Relaxed structures: amorphous Si79Ta21 oxynitride with 21% N

A learned potential made each cell by melting and quenching, and set its density. DFT then relaxed only the atoms.

A cell of the glass (N12O43Si23Ta6), relaxed in r2SCAN:
84
Lattice="10.6761 0 0 0 10.6761 0 0 0 10.6761" pbc="T T T"
O 7.116 1.525 0.08
O 5.022 8.979 0.204
O 4.854 2.765 0.253
N 2.367 3.346 0.252
O 3.408 0.593 0.632
Si 6.257 8.046 0.727
Si 9.235 9.21 0.74
Si 0.785 3.006 0.836
O 8.707 6.01 0.949
O 7.569 9.029 0.919
O 9.176 0.127 1.074
Si 4.3 10.046 1.23
N 1.48 7.04 1.343
O 0.168 4.402 1.471
Ta 7.418 0.639 1.75
Ta 10.381 6.167 1.774
O 5.587 0.044 1.984
O 0.947 2.037 2.121
O 5.627 4.93 2.09
O 9.983 8.514 2.106
O 3.248 9.156 2.105
O 5.909 7.537 2.23
O 7.314 2.424 2.511
Si 2.473 7.785 2.53
Si 5.129 6.291 2.908
O 3.556 6.666 2.962
Ta 6.464 3.841 3.418
Si 0.068 9.066 3.496
O 0.598 10.583 3.489
O 7.989 10.649 3.478
Si 1.073 1.446 3.599
O 10.032 6.057 3.592
O 1.391 8.147 3.701
O 5.039 2.815 4.148
O 2.586 1.672 4.171
N 5.61 5.773 4.425
N 7.957 4.479 4.493
O 0.124 2.217 4.65
O 9.598 8.844 4.608
Si 8.377 9.894 4.843
Si 3.995 1.828 4.926
O 4.651 0.336 4.972
Si 9.341 5.379 4.952
N 6.92 9.361 5.529
O 10.581 4.573 5.67
O 9.045 0.261 5.899
Ta 6.725 5.674 5.896
Si 5.835 10.625 5.99
Si 0.05 3.007 6.057
N 8.638 6.472 6.067
N 6.669 1.418 6.44
N 4.015 2.408 6.562
O 6.193 4.121 6.774
Si 8.316 1.286 6.902
O 9.319 2.614 6.852
O 5.947 7.094 6.932
Si 6.472 8.604 7.039
Si 5.655 2.646 7.123
N 1.143 2.466 7.26
O 5.34 9.762 7.318
Si 2.779 2.66 7.742
O 0.194 8.026 7.744
Ta 9.103 7.262 7.857
O 7.748 8.59 8.031
O 8.692 0.903 8.433
O 3.025 4.158 8.383
Ta 10.537 1.493 8.647
O 5.896 2.545 8.687
O 0.691 10.483 8.831
N 8.645 5.851 8.918
O 3.127 1.666 9
Si 0.518 8.877 9.113
O 1.968 8.29 9.644
Si 2.545 4.674 9.84
O 1.164 5.613 9.769
N 9.889 8.499 10.089
N 10.593 2.369 10.222
Si 6.305 2.803 10.214
Si 7.747 5.673 10.295
O 3.431 5.995 10.336
O 7.097 4.184 10.449
O 6.566 6.81 10.432
Si 2.033 6.883 10.417
Si 3.451 2.04 10.563

A cell of the glass (N10O42Si21Ta6), relaxed in r2SCAN:
79
Lattice="10.4561 0 0 0 10.4561 0 0 0 10.4561" pbc="T T T"
O 1.081 6.399 0.352
Ta 10.318 0.719 0.861
Ta 2.872 2.95 0.92
O 7.794 5.087 0.878
N 7.248 7.588 1.289
O 9.14 9.769 1.277
N 1.469 1.802 1.44
O 4.296 8.208 1.586
O 4.801 2.61 1.783
Si 0.598 6.343 1.928
Si 8.6 8.394 2.014
O 10.159 4.913 2.145
O 9.923 7.478 2.079
Si 8.519 4.721 2.27
O 8.055 3.16 2.456
N 2.57 3.919 2.624
Ta 5.481 7.477 2.585
O 4.453 5.795 2.717
O 9.888 1.512 2.894
N 1.828 6.622 3.13
Ta 5.554 2.227 3.403
Ta 1.109 2.74 3.442
Si 3.048 5.35 3.431
O 8.314 8.923 3.532
N 7.152 1 3.563
Si 8.492 2.048 3.571
O 8.007 5.41 3.64
O 5.768 9.092 3.612
O 2.207 9.44 3.878
O 4.321 1.01 4.016
Si 7.091 9.806 4.145
Si 2.179 7.858 4.332
O 6.163 3.663 4.497
Si 2.93 0.275 4.607
N 1.88 1.572 4.572
O 0.856 4.155 4.678
O 3.718 7.656 4.829
Si 6.962 5.139 4.91
N 5.928 6.41 4.898
O 8.855 2.762 4.987
N 3.217 5.178 5.205
Si 4.439 6.395 5.639
O 1.267 7.614 5.667
O 7.21 9.877 5.753
O 3.473 10.186 6.022
Ta 1.719 4.421 6.435
Si 8.886 3.483 6.493
N 7.886 4.95 6.454
O 10.384 3.832 6.948
O 9.668 6.974 6.975
Si 0.776 7.27 7.177
O 4.523 6.552 7.281
O 7.243 7.733 7.32
Si 6.987 9.333 7.262
Si 4.147 0.095 7.436
O 4.716 1.626 7.462
O 8.479 2.245 7.504
O 2.684 3.208 7.466
Si 8.237 6.439 7.476
O 5.443 9.613 7.725
O 0.161 0.518 7.876
N 1.505 5.859 7.875
O 1.052 8.513 8.16
O 8.055 10.186 8.192
Si 9.095 0.985 8.308
Si 4.063 2.855 8.297
O 4.927 4.224 8.356
O 2.86 10.412 8.441
Si 1.296 10.03 8.61
Si 4.726 5.813 8.714
O 8.36 6.29 9.126
Si 1.901 5.641 9.605
O 3.447 6.106 9.654
O 5.922 6.268 9.7
O 3.811 2.327 9.789
O 9.334 1.449 9.906
O 1.921 4.099 10.155
O 0.947 10.148 10.207
Si 7.355 6.385 10.443

A cell of the glass (N11O40Si22Ta5), relaxed in r2SCAN:
78
Lattice="10.4196 0 0 0 10.4196 0 0 0 10.4196" pbc="T T T"
Si 1.224 3.333 0.331
N 6.247 1.395 0.514
N 10.122 4.057 0.547
O 8.229 9.848 0.491
Si 6.667 10.143 0.835
Si 3.962 3.216 0.874
O 1.081 1.869 1.022
O 2.558 4.045 1.06
Si 2.308 0.829 1.166
O 3.637 1.716 1.44
O 5.34 3.659 1.633
O 6.743 6.971 1.802
Si 6.53 2.524 1.851
O 8.012 3.21 2.001
Si 9.503 3.854 2.179
O 6.339 9.796 2.394
O 2.306 10.242 2.441
O 9.517 5.305 2.92
O 0.112 2.998 3.159
O 6.314 1.77 3.288
Si 6.928 6.889 3.405
Si 6.018 0.228 3.738
O 6.827 5.317 3.853
O 8.433 7.404 3.868
Si 2.773 0 4.015
O 4.412 0.12 4.129
Si 9.684 6.375 4.126
O 0.789 6.96 4.178
O 5.724 7.635 4.238
Si 0.998 2.827 4.543
O 2.23 3.931 4.611
N 1.667 1.209 4.775
O 7.108 10.143 4.872
O 4.905 4.014 5.109
N 2.14 9.148 5.056
Si 1.959 7.423 5.244
Si 6.364 4.734 5.294
N 3.42 6.401 5.341
Si 3.419 4.597 5.524
O 9.91 10.001 5.548
O 9.48 5.754 5.628
O 10.346 3.26 5.727
Si 5.007 7.169 5.652
Si 1.075 10.343 5.813
O 7.649 3.936 5.915
Si 8.331 10.278 5.96
O 8.291 1.444 6.302
Si 9.233 4.325 6.311
O 5.991 6.002 6.251
O 1.271 7.137 6.738
O 4.99 8.382 6.713
O 3.2 4.005 7.042
O 1.485 0.158 7.39
O 8.127 9.457 7.35
Ta 8.331 2.262 7.978
N 9.22 4.066 8.031
O 6.551 2.476 8.461
Ta 1.502 7.056 8.576
Ta 4.821 8.874 8.587
N 4.895 0.308 8.655
Si 3.031 4.011 8.654
N 2.912 8.507 8.713
Si 1.774 9.803 8.818
O 2.736 5.632 8.936
N 9.227 1.055 9.02
N 0.397 8.83 9.118
Ta 9.011 9.556 9.134
O 1.614 3.326 9.161
O 5.389 6.88 9.181
O 10.411 6.113 9.255
O 8.091 7.81 9.334
Si 5.399 1.764 9.375
N 4.236 3.115 9.586
Si 9.404 4.877 9.577
O 2.298 0.181 10.116
O 7.903 5.304 10.088
Ta 6.84 6.904 10.289
O 5.883 8.965 10.391

A cell of the glass (N12O43Si23Ta6), relaxed in r2SCAN:
84
Lattice="10.6761 0 0 0 10.6761 0 0 0 10.6761" pbc="T T T"
O 8.104 1.601 0.282
Si 4.753 8.197 0.403
N 3.882 6.71 0.556
Ta 7.746 6.63 0.698
O 4.978 1.346 0.786
O 6.309 7.883 0.838
O 1.173 7.145 0.909
Si 0.951 1.603 1.137
O 3.832 9.185 1.336
O 2.231 0.567 1.429
Ta 3.676 2.589 1.386
O 4.616 4.191 1.48
O 9.184 7.566 1.545
N 1.626 3.038 1.744
O 10.284 1.053 1.833
O 7.367 5.342 1.792
Si 4.098 5.683 1.913
Si 2.7 9.861 2.309
Ta 0.122 7.267 2.445
O 0.166 5.374 2.565
O 2.677 5.395 2.635
Si 1.442 4.354 2.816
N 1.301 8.979 2.871
O 5.119 6.249 3.008
Si 9.596 1.214 3.295
O 8.005 1.339 3.262
O 3.826 2.215 3.306
O 3.553 10.37 3.597
O 10.044 2.657 3.861
O 10.009 10.573 4.125
O 6.752 3.545 4.205
Si 4.245 0.988 4.297
Ta 6.225 5.391 4.332
Si 0.38 9.326 4.312
O 5.854 0.987 4.379
O 1.357 4.029 4.428
N 10.239 7.775 4.411
Si 7.112 1.975 4.46
O 7.659 6.611 4.687
Si 10.515 3.763 4.941
O 9.701 5.143 4.957
Si 9.196 6.654 5.261
O 1.345 9.883 5.48
N 5.105 5.409 5.739
O 3.896 0.978 5.889
O 7.901 1.863 5.905
O 10.216 3.105 6.379
O 9.105 6.754 6.886
Si 8.802 2.615 7.041
Si 1.567 10.182 7.043
O 5.722 9.799 7.13
Si 4.447 0.206 7.236
Si 4.519 5.583 7.309
N 3.136 9.784 7.542
O 1.314 1.023 7.56
O 7.94 3.89 7.566
O 3.819 7.042 7.575
O 0.432 9.264 7.749
O 3.467 4.456 7.864
N 9.464 1.68 8.339
O 5.826 5.448 8.266
O 7.503 8.153 8.35
Si 8.665 7.016 8.418
Si 3.483 8.385 8.435
N 4.949 1.234 8.488
O 1.156 3.4 8.526
Si 0.494 1.949 8.593
Si 6.33 9.262 8.554
Si 7.077 4.579 8.777
Si 2.536 4.02 9.11
O 10.03 7.4 9.214
Si 0.418 8.628 9.236
N 2.081 8.073 9.434
N 4.899 8.702 9.435
N 7.193 10.526 9.355
N 8.03 5.816 9.536
O 6.557 3.373 9.706
Ta 8.948 0.475 9.861
Ta 6.07 1.531 9.896
O 2.01 5.32 9.918
O 0.553 1.524 10.212
O 3.213 2.998 10.18
O 10.292 9.715 10.18
Si 2.309 6.767 10.518

A cell of the glass (N10O40Si20Ta6), relaxed in r2SCAN:
76
Lattice="10.3208 0 0 0 10.3208 0 0 0 10.3208" pbc="T T T"
Si 8.927 2.697 0.004
Si 4.348 2.769 0.144
O 4.17 10.024 0.101
Si 0.805 4.914 0.219
O 9.499 8.99 0.231
Ta 8.241 0.088 0.336
O 6.267 6.562 0.339
N 10.256 6.422 0.489
O 5.504 1.775 0.624
N 3.718 5.879 1.153
O 8.801 1.745 1.322
O 3.434 3.244 1.436
Si 5.12 6.83 1.462
Ta 5.074 0.112 1.743
O 6.973 10.044 1.69
O 4.966 8.385 1.815
N 1.33 4.918 1.878
Si 2.983 4.649 2.171
Ta 0.342 6.601 2.58
O 5.74 6.143 2.82
O 1.676 7.869 2.873
N 3.334 10.24 2.98
O 5.388 1.516 3.082
O 9.074 7.58 3.184
Si 2.84 8.745 3.63
O 3.327 4.738 3.766
Si 5.442 7.071 4.085
O 3.977 7.727 4.117
O 0.232 5.729 4.293
O 6.656 8.075 4.354
Si 2.921 0.663 4.497
Si 8.282 8.116 4.522
Si 5.483 1.888 4.629
O 8.661 9.689 4.749
O 1.711 1.704 4.82
O 5.172 3.427 5.038
O 6.962 1.504 5.103
O 2.337 9.511 5.057
Si 4.111 4.625 5.201
O 4.239 1.08 5.335
O 5.186 5.979 5.318
Si 8.244 0.691 5.638
O 9.459 1.788 5.714
Si 10.29 6.372 5.791
N 8.633 7.002 5.86
O 0.843 7.714 5.88
Si 0.716 1.747 6.145
N 3.308 4.953 6.668
O 0.74 0.271 6.839
O 3.366 7.959 6.868
O 7.751 0.068 7.041
O 0.483 5.361 6.956
O 1.286 2.96 7.084
Ta 1.638 8.952 7.143
Ta 4.691 6.762 7.216
N 6.267 8.119 7.237
Si 7.611 6.997 7.268
Si 1.818 4.496 7.463
N 6.565 5.624 7.706
Si 6.536 9.71 7.862
O 5.207 0.299 7.986
O 2.724 9.984 8.298
O 0.663 8.112 8.574
N 8.527 6.935 8.765
Si 3.932 0.422 8.999
O 4.146 6.613 8.985
N 2.03 4.886 9.242
O 8.681 1.469 9.278
O 3.515 1.967 9.311
Ta 7.258 5.556 9.45
O 7.11 9.602 9.377
O 4.765 4.182 9.718
Si 9.842 7.636 9.656
Si 3.592 5.36 9.832
O 7.801 3.874 10.109
O 10.287 3.563 10.2

A cell of the glass (N12O43Si23Ta6), relaxed in r2SCAN:
84
Lattice="10.6761 0 0 0 10.6761 0 0 0 10.6761" pbc="T T T"
O 5.029 0.823 0.144
O 2.473 1.394 0.133
O 2.077 5.657 0.115
Si 6.499 3.753 0.231
O 7.488 10.245 0.155
Si 9.639 3.055 0.267
O 8.048 3.297 0.325
Si 7.92 6.188 0.32
O 6.533 5.358 0.381
O 7.625 7.749 0.39
Si 6.525 8.932 0.415
Si 2.728 7.157 0.533
O 10.344 9.964 0.645
O 1.361 8.055 0.685
O 5.723 2.974 1.435
Ta 1.107 4.512 1.413
Si 5.317 1.418 1.647
O 8.809 5.737 1.613
Si 0.359 8.861 1.637
Si 2.478 1.75 1.71
N 10.331 3.053 1.811
N 3.671 7.116 1.84
O 5.702 8.898 1.836
N 2.411 3.363 2.285
O 9.803 8.003 2.271
O 3.868 1.202 2.376
O 1.239 1.047 2.547
O 0.512 5.773 2.645
O 6.418 0.78 2.681
Si 9.699 6.472 2.745
Si 4.947 7.619 2.69
O 6.292 6.685 2.997
O 1.129 9.289 2.996
Si 0.024 2.069 3.083
O 9.378 1.183 3.462
Ta 7.656 0.941 4.14
O 9.248 6.29 4.278
O 0.712 2.766 4.373
O 4.58 3.133 4.421
Ta 2.704 2.696 4.478
Si 6.112 6.578 4.616
N 4.658 7.472 4.627
Ta 1.55 10.085 4.672
O 2.799 0.907 4.842
O 6.267 5.028 5.058
N 7.101 2.355 5.269
Si 5.81 3.537 5.411
O 7.221 7.37 5.483
N 2.44 8.837 5.554
Si 8.766 6.978 5.678
O 0.09 10.508 5.788
N 8.059 10.628 5.762
Si 3.703 7.849 6.021
O 9.592 8.32 5.951
O 2.626 3.259 6.25
Si 9.453 9.83 6.529
Si 7.719 1.406 6.758
O 2.977 6.539 6.847
O 5.331 3.523 6.949
O 8.92 6.01 6.944
O 9.27 1.869 7.019
O 4.505 8.5 7.33
Si 2.562 2.825 7.838
N 6.685 1.364 8.002
O 1.112 2.123 8.011
O 9.923 4.019 8.103
Si 10.2 2.437 8.211
Si 5.509 2.496 8.225
N 9.386 9.941 8.232
Si 9.64 5.581 8.323
O 0.398 6.382 8.413
N 3.86 1.915 8.488
Ta 2.249 6.084 8.512
O 2.605 4.261 8.602
Si 4.233 8.683 8.93
O 3.418 10.054 9.284
O 5.797 3.453 9.511
N 3.256 7.409 9.539
O 8.698 5.91 9.59
Si 3.703 0.86 9.829
N 9.746 1.789 9.76
O 5.603 8.729 9.779
Ta 9.161 10.579 9.939
O 0.017 4.233 10.473
